Relaxed structures: AlP/In0.25Al0.75P on In0.25Al0.75P(001)

Each layer is strained to the substrate's lattice, and an alloy is one quasirandom cell.

A superlattice of the two layers (Al41In7P48), relaxed in r2SCAN:
96
Lattice="7.8758 0 0 0 7.8758 0 0 0 32.7354" pbc="T T T"
Al 3.969 0.005 0.69
Al 7.843 0.004 0.676
Al 3.97 3.935 0.725
Al 7.842 3.935 0.686
P 1.965 0.004 1.985
P 1.959 3.935 1.999
P 5.91 0.002 2.056
P 5.916 3.936 2.073
Al 1.965 1.967 3.342
Al 1.965 5.91 3.336
Al 5.91 1.966 3.388
Al 5.91 5.91 3.385
P 0.012 1.968 4.701
P 3.926 1.968 4.695
P 0.012 5.909 4.698
P 3.926 5.908 4.692
Al 0.006 -0.001 6.031
Al 3.932 0 6.03
Al 0.006 3.939 6.032
Al 3.932 3.939 6.031
P 1.967 0 7.366
P 5.909 0 7.357
P 1.969 3.938 7.372
P 5.908 3.938 7.363
Al 1.967 1.965 8.699
Al 5.911 1.965 8.698
Al 1.967 5.911 8.699
Al 5.911 5.91 8.698
P 0.003 1.966 10.041
P 3.936 1.959 10.025
P 0.003 5.91 10.04
P 3.936 5.917 10.024
Al 3.933 3.938 11.335
Al 0.007 -0.001 11.384
Al 3.933 -0.001 11.376
Al 0.007 3.938 11.372
P 1.992 3.939 12.696
P 5.887 3.939 12.664
P 1.974 7.874 12.736
P 5.905 7.875 12.706
Al 5.889 1.988 14.012
Al 5.889 5.888 14.015
Al 1.992 1.987 14.054
Al 1.992 5.889 14.059
P 7.856 2.07 15.31
P 7.855 5.806 15.318
P 3.964 1.971 15.405
P 3.966 5.905 15.412
In 7.829 0.004 16.747
Al 7.836 3.934 16.75
Al 3.98 0.004 16.756
Al 3.973 3.935 16.758
P 1.964 3.935 17.999
P 2.065 0.002 18.084
P 5.906 3.928 18.178
P 5.807 0.01 18.264
In 1.98 1.99 19.591
Al 5.891 1.985 19.593
In 1.981 5.885 19.583
Al 5.892 5.892 19.552
P 7.776 1.969 21.032
P 4.055 5.896 21.017
P 7.759 5.906 20.995
P 4.035 1.977 21.055
Al 3.981 3.954 22.347
Al 7.825 3.954 22.344
Al 7.828 7.859 22.347
Al 3.984 7.857 22.351
P 1.975 4.036 23.595
P 1.969 7.778 23.618
P 5.893 3.938 23.73
P 5.906 7.875 23.753
In 1.991 1.982 25.069
Al 5.891 1.983 25.071
Al 1.987 5.892 25.056
Al 5.893 5.892 25.069
P 7.868 5.809 26.361
P 3.953 5.907 26.446
P 4.054 1.966 26.541
P 7.767 2.065 26.456
Al 3.986 3.957 27.832
Al 7.824 3.961 27.832
Al 3.992 7.855 27.839
In 7.817 7.851 27.843
P 1.967 3.943 29.058
P 2.069 7.873 29.156
P 5.903 3.96 29.272
P 5.801 7.859 29.37
In 1.986 1.996 30.649
Al 5.887 1.991 30.654
In 1.987 5.881 30.658
Al 5.887 5.888 30.687
P 4.037 1.989 32.12
P 7.777 1.974 32.079
P 4.031 5.888 32.137
P 7.783 5.903 32.095
